Relaxed structures: I41/amd Sn(110) on P-3m1 PtTe2(0001)

9 cells of Sn(110) on 8 of PtTe2(0001), with [1-10] along [11-20]; the film is strained by −2.1% and −2.3% in the plane and +1.8% along its normal. The learned potential PET-MAD placed the film on the substrate, for up to three pairs of terminations. DFT then relaxed up to 6 Å on each side of the interface, with the rest of the substrate held and the rest of the film rigid, and the same atoms of each slab alone.

The interface (Pt24Sn54Te48), relaxed in r2SCAN+rVV10:
126
Lattice="-8.0849 0 0 4.0424 -14.0034 0 0 0 40.32" pbc="T T F"
Te -2.025 -12.841 6.85
Te 2.017 -12.841 6.85
Te -4.047 -9.34 6.85
Te -0.004 -9.34 6.85
Te -6.068 -5.839 6.85
Te -2.026 -5.839 6.85
Te -4.047 -2.338 6.85
Te -0.004 -2.338 6.85
Pt -2.025 -10.507 8.233
Pt 2.018 -10.507 8.233
Pt -4.046 -7.006 8.233
Pt -0.003 -7.006 8.233
Pt -6.067 -3.506 8.233
Pt -2.025 -3.506 8.233
Pt -4.046 -0.005 8.233
Pt -0.003 -0.005 8.233
Te -4.047 -11.674 9.591
Te -0.004 -11.674 9.591
Te -2.026 -8.173 9.591
Te 2.017 -8.173 9.591
Te -4.047 -4.672 9.591
Te -0.004 -4.672 9.591
Te -6.068 -1.171 9.591
Te -2.026 -1.171 9.591
Te -2.021 -12.836 12.241
Te 2.021 -12.836 12.241
Te -4.042 -9.336 12.241
Te 0 -9.336 12.241
Te -6.064 -5.835 12.241
Te -2.021 -5.835 12.241
Te -4.042 -2.334 12.241
Te 0 -2.334 12.241
Pt -2.021 -10.502 13.604
Pt 2.021 -10.502 13.604
Pt -4.042 -7.002 13.604
Pt 0 -7.002 13.604
Pt -6.064 -3.501 13.604
Pt -2.021 -3.501 13.604
Pt -4.042 0 13.604
Pt 0 0 13.604
Te -4.042 -11.669 14.966
Te 0 -11.669 14.966
Te -2.021 -8.169 14.966
Te 2.021 -8.169 14.966
Te -4.042 -4.668 14.966
Te 0 -4.668 14.966
Te -6.064 -1.167 14.966
Te -2.021 -1.167 14.966
Te -2.026 -12.84 17.497
Te 2.033 -12.839 17.489
Te -4.029 -9.365 17.495
Te 0.012 -9.325 17.49
Te -6.049 -5.838 17.496
Te -2.028 -5.827 17.486
Te -4.035 -2.349 17.503
Te 0.017 -2.337 17.502
Pt -2.006 -10.497 18.847
Pt 2.027 -10.495 18.843
Pt -4.033 -7.018 18.817
Pt 0.004 -7.007 18.828
Pt -2.017 -3.493 18.845
Pt -8.081 -0.008 18.846
Pt -4.035 -0.019 18.816
Pt -6.05 -3.497 18.86
Te -4.04 -11.689 20.246
Te 0.013 -11.681 20.187
Te -4.033 -4.695 20.247
Te 0.002 -4.686 20.2
Te -2.017 -8.176 20.265
Te 2.037 -8.178 20.273
Te -6.062 -1.167 20.276
Te -2.007 -1.18 20.278
Sn -4.093 -9.479 22.918
Sn -0.05 -1.857 22.922
Sn -0.087 -8.052 22.964
Sn -4.17 -6.437 23.095
Sn -4.137 -3.197 23.05
Sn -4.161 -0.159 23.073
Sn -4.113 -12.82 23.17
Sn -0.089 -11.101 23.192
Sn -0.04 -5.021 23.237
Sn 1.77 -12.862 25.134
Sn -2.341 -11.292 25.066
Sn 1.904 -9.748 25.07
Sn -2.233 -8.204 25.059
Sn -2.349 -5.066 25.056
Sn -6.246 -3.52 25.113
Sn -2.183 -1.963 25.05
Sn -6.263 -0.46 25.135
Sn 1.829 -6.675 25.17
Sn -0.248 -9.375 27.239
Sn -0.299 -12.467 27.273
Sn -4.328 -10.911 27.297
Sn -4.279 -7.81 27.282
Sn -0.284 -6.244 27.266
Sn -4.332 -4.695 27.299
Sn -0.274 -3.141 27.259
Sn -4.276 -1.602 27.269
Sn -0.26 -0.019 27.278
Sn -2.365 -12.972 29.35
Sn 1.678 -11.416 29.35
Sn -2.365 -9.861 29.35
Sn 1.678 -8.305 29.35
Sn -2.365 -6.749 29.35
Sn -6.407 -5.193 29.35
Sn -2.365 -3.637 29.35
Sn -6.407 -2.081 29.35
Sn -2.365 -0.525 29.35
Sn -0.342 -13.762 31.513
Sn -4.384 -12.206 31.513
Sn -0.342 -10.65 31.513
Sn -4.384 -9.094 31.513
Sn -0.342 -7.538 31.513
Sn -4.384 -5.982 31.513
Sn -0.342 -4.426 31.513
Sn -4.384 -2.87 31.513
Sn -0.342 -1.314 31.513
Sn 1.678 -12.98 33.552
Sn -2.365 -11.424 33.552
Sn 1.678 -9.868 33.552
Sn -2.365 -8.312 33.552
Sn 1.678 -6.756 33.552
Sn -2.365 -5.2 33.552
Sn -6.407 -3.644 33.552
Sn -2.365 -2.088 33.552
Sn -6.407 -0.532 33.552

The strained slab of I41/amd Sn(110) alone (Sn54), relaxed in r2SCAN+rVV10:
54
Lattice="-8.0849 0 0 4.0424 -14.0034 0 0 0 24" pbc="T T F"
Sn -4.088 -12.738 6.743
Sn -0.047 -11.182 6.742
Sn -4.089 -9.626 6.743
Sn -0.047 -8.07 6.743
Sn -4.089 -6.514 6.743
Sn -0.046 -4.959 6.743
Sn -4.09 -3.402 6.742
Sn -0.047 -1.846 6.743
Sn -4.09 -0.291 6.743
Sn 1.808 -12.83 8.726
Sn -2.235 -11.273 8.727
Sn 1.808 -9.718 8.727
Sn -2.235 -8.162 8.727
Sn 1.808 -6.606 8.727
Sn -2.235 -5.05 8.726
Sn -6.277 -3.494 8.727
Sn -2.235 -1.938 8.726
Sn -6.277 -0.382 8.727
Sn -0.257 -12.568 10.973
Sn -4.299 -11.012 10.973
Sn -0.257 -9.456 10.974
Sn -4.299 -7.901 10.974
Sn -0.257 -6.344 10.973
Sn -4.299 -4.789 10.973
Sn -0.257 -3.232 10.974
Sn -4.299 -1.677 10.974
Sn -0.257 -0.121 10.974
Sn -2.402 -12.897 13.022
Sn 1.64 -11.341 13.022
Sn -2.402 -9.785 13.022
Sn 1.64 -8.229 13.022
Sn -2.402 -6.673 13.022
Sn -6.445 -5.117 13.022
Sn -2.402 -3.561 13.022
Sn -6.445 -2.005 13.022
Sn -2.402 -0.449 13.022
Sn -0.379 -13.686 15.185
Sn -4.422 -12.13 15.185
Sn -0.379 -10.574 15.185
Sn -4.422 -9.018 15.185
Sn -0.379 -7.462 15.185
Sn -4.422 -5.907 15.185
Sn -0.379 -4.351 15.185
Sn -4.422 -2.795 15.185
Sn -0.379 -1.239 15.185
Sn 1.64 -12.904 17.223
Sn -2.402 -11.348 17.223
Sn 1.64 -9.792 17.223
Sn -2.402 -8.236 17.223
Sn 1.64 -6.68 17.223
Sn -2.402 -5.124 17.223
Sn -6.444 -3.569 17.223
Sn -2.402 -2.013 17.223
Sn -6.444 -0.457 17.223
